Relaxed surfaces of Si7ZnLi14Te28Mg4Cd2 (Cm)

Miller indices refer to the conventional cell with roughly a = 50.8 Å, b = 8.9 Å, c = 7.7 Å, beta = 95.8°. A slab's termination, or an adsorbate's site, needn't be the most stable one. Unless it was free, the lattice is the bulk crystal's, which may come from another functional.

A (001) slab (4 Cd, 28 Li, 8 Mg, 14 Si, 56 Te and 2 Zn atoms), relaxed in r2SCAN with the first 52 atoms held:
112
Lattice="8.6786 0 0 -4.3393 25.4525 0 0 0 29.8319" pbc="T T F"
Te 4.339 23.702 11.531
Cd 0 19.02 11.721
Te 0 16.17 11.902
Si 4.339 19.016 11.923
Te 4.339 16.517 12.263
Mg 0 11.786 12.4
Te 0 8.961 12.55
Si 4.339 11.787 12.605
Li -2.113 22.705 12.733
Li 2.113 22.705 12.733
Te 4.339 9.288 12.965
Mg 0 4.565 13.054
Te -2.329 19.982 13.109
Te 2.329 19.982 13.109
Si 4.339 4.455 13.196
Te 0 1.779 13.358
Te 4.339 1.924 13.433
Li -2.131 15.485 13.469
Li 2.131 15.485 13.469
Te 2.31 12.741 13.77
Te 6.369 12.741 13.77
Li 2.123 8.192 14.107
Li 6.556 8.192 14.107
Te 2.34 5.439 14.401
Te 6.338 5.439 14.401
Li 2.166 1.116 14.916
Li 6.513 1.116 14.916
Te -2.033 23.835 15.271
Te 2.033 23.835 15.271
Li -2.203 19.356 15.832
Li 2.203 19.356 15.832
Te -2.024 16.602 16.021
Te 2.024 16.602 16.021
Li 2.225 12.124 16.487
Li 6.453 12.124 16.487
Te 2.011 9.37 16.647
Te 6.667 9.37 16.647
Si 0 23.183 16.63
Te 0 20.657 16.778
Mg 4.339 23.143 16.798
Li 2.205 4.916 17.131
Li 6.474 4.916 17.131
Te 4.339 20.348 17.213
Si 0 15.866 17.343
Te 2.04 2.192 17.477
Te 6.639 2.192 17.477
Te 0 13.345 17.468
Mg 4.339 15.931 17.541
Te 4.339 13.128 17.9
Si 0 8.648 17.995
Te 0 6.132 18.125
Cd 4.339 8.698 18.204
Te 2.092 22.764 7.432
Te -1.955 23.07 7.439
Li 2.135 25.347 7.708
Te -2.025 15.726 8.189
Te 2.024 15.737 8.194
Li -2.169 18.41 8.517
Li 2.144 18.425 8.543
Te 2.01 8.543 8.807
Te 6.669 8.523 8.814
Si -0.015 22.418 8.823
Mg 4.476 22.465 9.008
Te -0.023 19.873 9.066
Li 2.176 11.225 9.159
Li 6.509 11.21 9.162
Te 4.338 19.644 9.5
Te 1.998 1.326 9.627
Si -0.001 15.165 9.583
Li 6.503 4.172 9.744
Te 6.597 1.482 9.818
Te 0.001 12.621 9.759
Mg 4.339 15.271 9.77
Li 2.152 3.995 9.86
Si 0.006 7.971 10.23
Te 4.344 12.433 10.182
Te 0.014 5.436 10.415
Cd 4.332 8.09 10.421
Te 4.314 5.211 10.802
Zn 4.211 0.664 11.036
Si 0.033 0.716 11.09
Te 0.022 23.454 11.171
Te 4.34 5.861 18.537
Si 0 1.501 18.838
Zn 4.33 1.546 18.775
Te 0.005 24.268 18.919
Te 4.35 24.452 19.25
Cd -0.001 19.845 19.484
Te -0.006 16.941 19.611
Si 4.338 19.779 19.678
Te 4.337 17.252 19.979
Li -2.155 23.14 20.05
Li 2.169 23.158 20.071
Mg -0.005 12.585 20.157
Te 0.008 9.717 20.264
Si 4.325 12.544 20.361
Te 4.315 10.015 20.691
Mg -0.132 5.24 20.781
Li -2.186 15.93 20.819
Li 2.176 15.945 20.823
Si 4.385 5.13 20.949
Te -2.334 20.603 20.969
Te 2.332 20.608 20.966
Te -0.252 2.45 21.111
Te 4.49 2.608 21.184
Li 2.173 8.532 21.348
Li 6.486 8.632 21.364
Te 6.358 13.347 21.62
Te 2.301 13.364 21.62
Li 2.095 3.166 22.098
Te 2.306 5.937 22.221
Te 6.308 6.098 22.269

A (010) slab (6 Cd, 42 Li, 12 Mg, 21 Si, 84 Te and 3 Zn atoms), relaxed in r2SCAN with the first 84 atoms held:
168
Lattice="7.7605 0 0 2.9604 50.6782 0 0 0 27.3903" pbc="T T F"
Te 1.429 6.366 11.366
Te 1.404 13.636 11.386
Te 1.343 20.965 11.355
Te 9.305 28.072 11.389
Te 9.37 35.344 11.38
Te 9.31 42.602 11.367
Te 9.46 49.827 11.396
Li 4.08 7.246 11.492
Li 4.05 14.507 11.47
Li 4.012 21.743 11.49
Li 9.209 25.317 11.529
Li 6.671 28.958 11.469
Li 6.724 36.215 11.487
Li 6.671 43.536 11.479
Li 6.809 50.657 11.522
Li 1.311 3.619 11.582
Li 1.363 10.876 11.564
Li 1.311 18.197 11.572
Li 9.441 32.585 11.559
Li 9.411 39.846 11.581
Li 9.373 47.082 11.561
Te 3.944 2.733 11.662
Te 4.009 10.005 11.671
Te 3.95 17.263 11.684
Te 4.1 24.488 11.655
Te 6.789 31.705 11.685
Te 6.765 38.975 11.665
Te 6.704 46.304 11.696
Te 7.625 2.68 13.695
Si 5.235 3.511 13.695
Te 5.145 6.039 13.695
Cd 7.717 7.192 13.695
Te 7.628 10.047 13.695
Si 5.256 10.863 13.695
Te 5.142 13.383 13.695
Mg 7.711 14.458 13.695
Te 7.594 17.284 13.695
Si 5.224 18.109 13.695
Te 5.117 20.627 13.695
Mg 7.681 21.708 13.695
Te 7.72 24.51 13.695
Si 5.361 25.347 13.695
Te 5.569 27.852 13.695
Mg 2.999 28.906 13.695
Te 3.149 31.727 13.695
Si 5.517 32.555 13.695
Te 5.62 35.074 13.695
Mg 3.059 36.155 13.695
Te 3.151 38.98 13.695
Si 5.515 39.816 13.695
Te 5.637 42.337 13.695
Cd 3.037 43.419 13.695
Te 3.074 46.271 13.695
Si 5.411 47.171 13.695
Te 5.409 49.712 13.695
Zn 10.653 50.668 13.695
Te 3.944 2.733 15.728
Te 4.009 10.005 15.719
Te 3.95 17.263 15.707
Te 4.1 24.488 15.735
Te 6.789 31.705 15.705
Te 6.765 38.975 15.725
Te 6.704 46.304 15.694
Li 1.311 3.619 15.808
Li 1.363 10.876 15.826
Li 1.311 18.197 15.818
Li 9.441 32.585 15.831
Li 9.411 39.846 15.809
Li 9.373 47.082 15.83
Li 4.08 7.246 15.898
Li 4.05 14.507 15.92
Li 4.012 21.743 15.9
Li 9.209 25.317 15.861
Li 6.671 28.958 15.922
Li 6.724 36.215 15.903
Li 6.671 43.536 15.912
Li 6.809 50.657 15.869
Te 1.429 6.366 16.024
Te 1.404 13.636 16.005
Te 1.343 20.965 16.036
Te 9.305 28.072 16.001
Te 9.37 35.344 16.011
Te 9.31 42.602 16.023
Te 9.46 49.827 15.995
Te 1.236 6.178 7.284
Te 1.254 13.47 7.272
Te 8.88 20.908 7.253
Te 1.837 27.757 7.286
Te 9.58 35.08 7.285
Te 9.506 42.361 7.276
Te 9.602 49.78 7.304
Li 3.709 7.013 7.486
Li 3.748 14.239 7.489
Li 3.633 21.595 7.505
Li 7.136 28.636 7.474
Li 7.062 35.777 7.474
Li 7.012 43.128 7.498
Li 7.064 50.385 7.503
Te 8.206 17.031 9.025
Te 2.626 31.332 8.994
Te 2.557 38.717 9.049
Te 10.242 45.973 9.043
Te 0.353 2.556 9.136
Te 8.23 9.779 9.062
Te 7.913 24.414 9.082
Si 2.694 43.451 9.244
Si 7.665 0.064 9.3
Te 5.58 6.499 9.345
Si 8.041 7.251 9.257
Si 8.035 14.499 9.256
Si 7.886 21.853 9.271
Te 5.278 28.039 9.324
Si 2.788 28.791 9.28
Si 2.748 36.188 9.254
Te 5.598 13.693 9.355
Te 5.486 20.965 9.353
Te 5.196 35.413 9.376
Te 5.142 42.67 9.373
Te 5.262 49.825 9.383
Mg 5.899 3.844 10.009
Mg 6.033 11.048 10.05
Cd 5.968 18.282 9.984
Zn 5.788 25.551 9.976
Cd 4.778 32.706 9.971
Mg 4.746 40.006 10.029
Mg 4.675 47.228 10.036
Mg 6.033 11.048 17.34
Mg 5.899 3.844 17.382
Cd 5.968 18.282 17.406
Zn 5.788 25.551 17.414
Cd 4.778 32.706 17.42
Mg 4.746 40.006 17.361
Mg 4.675 47.228 17.354
Te 5.58 6.499 18.046
Te 5.598 13.693 18.035
Te 5.486 20.965 18.037
Te 5.196 35.413 18.014
Te 5.142 42.67 18.017
Te 5.262 49.825 18.008
Si 7.665 0.064 18.091
Si 8.041 7.251 18.133
Si 8.035 14.499 18.135
Si 7.886 21.853 18.119
Te 5.278 28.039 18.067
Si 2.788 28.791 18.11
Si 2.748 36.188 18.137
Si 2.694 43.451 18.147
Te 0.353 2.556 18.255
Te 8.23 9.779 18.329
Te 7.913 24.414 18.309
Te 2.557 38.717 18.341
Te 10.242 45.973 18.347
Te 8.206 17.031 18.366
Te 2.626 31.332 18.396
Li 3.709 7.013 19.904
Li 3.748 14.239 19.901
Li 3.633 21.595 19.886
Li 7.136 28.636 19.917
Li 7.062 35.777 19.916
Li 7.012 43.128 19.892
Li 7.064 50.385 19.887
Te 1.236 6.178 20.106
Te 1.254 13.47 20.119
Te 8.88 20.908 20.137
Te 1.837 27.757 20.104
Te 9.58 35.08 20.106
Te 9.506 42.361 20.114
Te 9.602 49.78 20.086

A (001) slab (4 Cd, 28 Li, 8 Mg, 14 Si, 56 Te and 2 Zn atoms), relaxed in r2SCAN with the first 50 atoms held:
112
Lattice="8.6786 0 0 -4.3393 25.4525 0 0 0 29.4768" pbc="T T F"
Te 0 16.17 11.547
Si 4.339 19.016 11.568
Te 4.339 16.517 11.908
Mg 0 11.786 12.045
Te 0 8.961 12.195
Si 4.339 11.787 12.25
Li -2.113 22.705 12.378
Li 2.113 22.705 12.378
Te 4.339 9.288 12.61
Mg 0 4.565 12.699
Si 4.339 4.455 12.841
Te -2.329 19.982 12.754
Te 2.329 19.982 12.754
Te 0 1.779 13.003
Te 4.339 1.924 13.078
Li -2.131 15.485 13.114
Li 2.131 15.485 13.114
Te 2.31 12.741 13.415
Te 6.369 12.741 13.415
Li 2.123 8.192 13.752
Li 6.556 8.192 13.752
Te 2.34 5.439 14.046
Te 6.338 5.439 14.046
Li 2.166 1.116 14.561
Li 6.513 1.116 14.561
Te -2.033 23.835 14.916
Te 2.033 23.835 14.916
Li -2.203 19.356 15.477
Li 2.203 19.356 15.477
Te -2.024 16.602 15.666
Te 2.024 16.602 15.666
Li 2.225 12.124 16.132
Li 6.453 12.124 16.132
Te 2.011 9.37 16.291
Te 6.667 9.37 16.291
Si 0 23.183 16.274
Te 0 20.657 16.423
Mg 4.339 23.143 16.443
Li 2.205 4.916 16.776
Li 6.474 4.916 16.776
Te 4.339 20.348 16.858
Si 0 15.866 16.988
Te 2.04 2.192 17.122
Te 6.639 2.192 17.122
Te 0 13.345 17.113
Mg 4.339 15.931 17.186
Te 4.339 13.128 17.544
Si 0 8.648 17.64
Te 0 6.132 17.77
Cd 4.339 8.698 17.849
Te -2.014 23.075 7.175
Te 2.014 23.075 7.175
Te -2.023 15.749 7.839
Te 2.023 15.749 7.839
Li -2.15 18.463 8.166
Li 2.15 18.463 8.166
Te 2.008 8.532 8.469
Te 6.671 8.532 8.469
Si 0 22.494 8.502
Te 0 19.919 8.713
Mg 4.339 22.553 8.666
Li 2.172 11.222 8.796
Li 6.507 11.222 8.796
Si 0 15.174 9.224
Te 4.339 19.674 9.164
Te 2.029 1.295 9.311
Te 6.65 1.295 9.311
Te 0 12.626 9.411
Mg 4.339 15.296 9.404
Li 2.159 3.965 9.454
Li 6.52 3.965 9.454
Te 4.339 12.444 9.836
Si 0 7.941 9.877
Te 0 5.411 10.063
Cd 4.339 8.055 10.056
Te 4.339 5.187 10.451
Zn 4.339 0.638 10.587
Si 0 0.703 10.71
Te 0 23.447 10.897
Te 4.339 23.695 11.247
Cd 0 19.027 11.338
Te 4.339 5.864 18.197
Zn 4.339 1.423 18.279
Si 0 1.441 18.438
Te 0 24.233 18.604
Te 4.339 24.43 18.948
Cd 0 19.825 19.115
Te 0 16.927 19.269
Si 4.339 19.758 19.317
Te 4.339 17.233 19.633
Li -2.159 23.063 19.658
Li 2.159 23.063 19.658
Mg 0 12.605 19.789
Te 0 9.715 19.918
Si 4.339 12.547 20.002
Te 4.339 10.002 20.346
Mg 0 5.308 20.393
Li -2.179 15.916 20.451
Li 2.179 15.916 20.451
Si 4.339 5.161 20.588
Te -2.333 20.57 20.626
Te 2.333 20.57 20.626
Te 0 2.485 20.757
Te 4.339 2.596 20.755
Li 2.171 8.632 21.024
Li 6.508 8.632 21.024
Te 2.31 13.335 21.279
Te 6.368 13.335 21.279
Te 2.315 6.021 21.942
Te 6.364 6.021 21.942
Li 2.16 3.3 22.012
Li 6.519 3.3 22.012

A (11-1) slab (4 Cd, 28 Li, 8 Mg, 14 Si, 56 Te and 2 Zn atoms), relaxed in r2SCAN with the first 41 atoms held:
112
Lattice="11.6423 0 0 -4.8345 25.3631 0 0 0 25.6123" pbc="T T F"
Si 6.553 21.56 10.66
Li 9.001 10.548 10.781
Te -2.764 15.053 10.812
Li -2.677 17.802 11.104
Te -2.713 22.32 11.086
Te 2.229 4.065 11.223
Li -2.545 25.071 11.228
Li 2.414 6.825 11.464
Te 4.896 0.5 11.597
Te 2.212 11.384 11.607
Mg 4.923 3.301 11.689
Te 4.981 7.723 11.817
Li 2.372 14.137 11.816
Te 2.181 18.647 11.929
Mg 4.903 10.543 12.027
Li 2.421 21.389 12.105
Te 4.958 14.953 12.157
Cd 4.898 17.801 12.348
Te 4.96 22.312 12.475
Zn 4.915 24.998 12.643
Te 9.628 4.022 12.969
Cd 9.653 6.872 13.066
Te 0.616 0.447 13.322
Li 0.552 3.197 13.267
Te -2.066 11.304 13.344
Mg -2.004 14.128 13.398
Te 0.737 7.669 13.544
Li 0.511 10.425 13.596
Te -2.064 18.55 13.658
Mg -1.964 21.373 13.669
Te 0.688 14.919 13.896
Li 0.507 17.678 13.949
Li 0.684 24.945 14.113
Te 0.725 22.186 14.158
Te 5.719 3.929 14.34
Li 5.578 6.702 14.291
Te 8.072 0.508 14.559
Si 8.07 3.047 14.671
Te 5.655 11.25 14.683
Li 5.549 14.014 14.654
Li 5.571 21.267 14.919
Te 2.876 4.159 7.062
Te 2.868 11.518 7.404
Te 6.163 0.471 7.496
Te 2.871 18.753 7.708
Te 5.989 7.843 7.75
Li 5.157 2.942 7.887
Cd 3.454 6.669 7.994
Te 5.946 15.111 8.08
Li 5.22 10.439 8.165
Te 5.99 22.331 8.343
Te 10.745 4.091 8.449
Mg 3.459 13.989 8.44
Li 5.231 17.742 8.52
Li 5.851 25.187 8.482
Li -0.954 6.736 8.697
Mg 3.469 21.277 8.652
Te 1.533 0.77 8.799
Si 1.381 3.244 8.922
Te -0.903 11.36 8.852
Li -0.964 14.035 9.006
Te 1.362 8.095 9.214
Te -0.913 18.631 9.184
Li -0.916 21.324 9.241
Si 1.417 10.648 9.281
Te 1.352 15.366 9.536
Si 1.409 17.931 9.591
Te 6.607 4.425 9.79
Si 1.687 25.132 9.776
Te 1.418 22.57 9.899
Si 6.568 6.936 10.022
Te 6.597 11.699 10.147
Li 9.036 3.29 10.344
Si 6.555 14.222 10.349
Te 8.881 0.546 10.374
Te 8.891 7.806 10.499
Te 6.602 19.023 10.484
Te 5.685 18.521 15.019
Te 7.935 7.869 15.09
Si 7.98 10.403 15.075
Te 7.946 15.111 15.378
Si 8.002 17.638 15.388
Si -3.528 25.015 15.59
Te 1.622 4.185 15.696
Te -3.519 22.433 15.733
Si 1.438 6.733 15.795
Te 3.644 0.483 16.036
Te 1.539 11.409 16.015
Si 1.495 13.974 16.127
Te 3.803 7.365 16.341
Te 1.682 18.645 16.26
Li 3.901 10.087 16.403
Si 1.627 21.189 16.398
Zn -0.844 23.338 16.364
Li 4.206 4.637 16.502
Mg 11.09 2.798 16.617
Te 3.816 14.58 16.683
Li 3.973 17.237 16.685
Li 9.359 6.377 16.823
Li 4.252 24.672 16.753
Mg -0.62 9.972 16.895
Te 3.896 21.969 16.935
Te 8.576 3.739 17.056
Li -2.332 13.71 17.238
Cd -0.479 17.249 17.34
Te 8.571 11.068 17.435
Te 11.549 0.27 17.573
Li -2.256 20.86 17.631
Te 0.017 7.432 17.757
Te -3.037 18.271 17.76
Te 0.051 14.637 18.102
Te 0.138 21.958 18.286

A (20-1) slab (4 Cd, 28 Li, 8 Mg, 14 Si, 56 Te and 2 Zn atoms), relaxed in r2SCAN with the first 62 atoms held:
112
Lattice="8.6786 0 0 -4.3393 25.8999 0 0 0 31.1559" pbc="T T F"
Te -2.033 22.409 11.54
Te 2.033 22.409 11.54
Te 0 18.926 12.031
Li -2.173 25.125 12.017
Li 2.173 25.125 12.017
Te 0 7.418 12.099
Te 4.339 18.502 12.354
Te 4.339 7.607 12.592
Si 0 21.382 12.643
Te 2.34 3.504 12.815
Te 6.338 3.504 12.815
Mg 0 10.159 12.799
Mg 4.339 21.293 12.791
Si 4.339 10.098 12.994
Li 2.123 6.22 13.356
Li 6.556 6.22 13.356
Te 0 14.492 13.631
Te 4.339 14.716 14.079
Cd 0 17.266 14.309
Te 2.31 10.662 14.391
Te 6.369 10.662 14.391
Si 4.339 17.202 14.5
Te -2.299 25.387 14.783
Te 2.299 25.387 14.783
Li -2.131 13.371 14.922
Li 2.131 13.371 14.922
Te 0 21.699 15.152
Li 2.205 2.191 15.265
Li 6.474 2.191 15.265
Te 4.339 21.792 15.523
Zn 0 24.317 15.775
Si 4.339 24.286 15.839
Te -2.329 17.77 15.92
Te 2.329 17.77 15.92
Te 2.011 6.587 16.131
Te 6.667 6.587 16.131
Li -2.113 20.482 16.373
Li 2.113 20.482 16.373
Te 0 3.055 16.576
Li 2.225 9.262 16.8
Li 6.453 9.262 16.8
Te 4.339 2.682 16.863
Si 0 5.495 17.203
Cd 4.339 5.48 17.417
Te -2.024 13.676 17.691
Te 2.024 13.676 17.691
Te 0 10.136 18.101
Li -2.203 16.36 18.332
Li 2.203 16.36 18.332
Te 4.339 24.616 18.32
Te 4.339 9.799 18.448
Te 0 24.732 18.435
Si 0 12.579 18.733
Mg 0 1.466 18.861
Mg 4.339 12.582 18.942
Si 4.339 1.318 18.963
Te -2.033 20.803 19.133
Te 2.033 20.803 19.133
Te 0 17.32 19.623
Li -2.173 23.518 19.609
Li 2.173 23.518 19.609
Te 0 5.812 19.692
Te 2.114 0.949 6.919
Te 6.564 0.949 6.919
Li 2.153 3.538 7.918
Li 6.525 3.538 7.918
Si 0 0.298 8.189
Zn 4.339 0.876 8.341
Te 2.006 8.093 8.39
Te 6.672 8.093 8.39
Te 0 4.653 9.001
Te 4.339 4.303 9.28
Li 2.171 10.564 9.54
Li 6.508 10.564 9.54
Si 0 7.143 9.59
Cd 4.339 7.232 9.806
Te -2.023 15.175 9.956
Te 2.023 15.175 9.956
Te 0 11.734 10.52
Te 0 0.362 10.657
Te 4.339 0.49 10.884
Te 4.339 11.428 10.865
Si 0 14.219 11.12
Li -2.137 17.637 11.092
Li 2.137 17.637 11.092
Mg 0 3.12 11.303
Mg 4.339 14.27 11.335
Si 4.339 2.959 11.405
Te 4.339 16.906 19.976
Te 4.339 6.002 20.172
Si 0 19.772 20.254
Mg 0 8.6 20.438
Te 2.338 1.739 20.454
Te 6.341 1.739 20.454
Li 2.192 4.442 20.471
Li 6.486 4.442 20.471
Mg 4.339 19.72 20.488
Si 4.339 8.514 20.626
Te 0 12.958 21.208
Te 4.339 13.108 21.659
Cd 0 15.806 22.002
Te 2.308 8.908 22.064
Te 6.371 8.908 22.064
Li 2.169 11.626 22.079
Li 6.509 11.626 22.079
Si 4.339 15.615 22.145
Te 0 20.266 22.685
Te 4.339 20.626 23.031
Li -2.369 18.772 23.366
Li 2.369 18.772 23.366
Te -2.34 16.04 23.62
Te 2.34 16.04 23.62
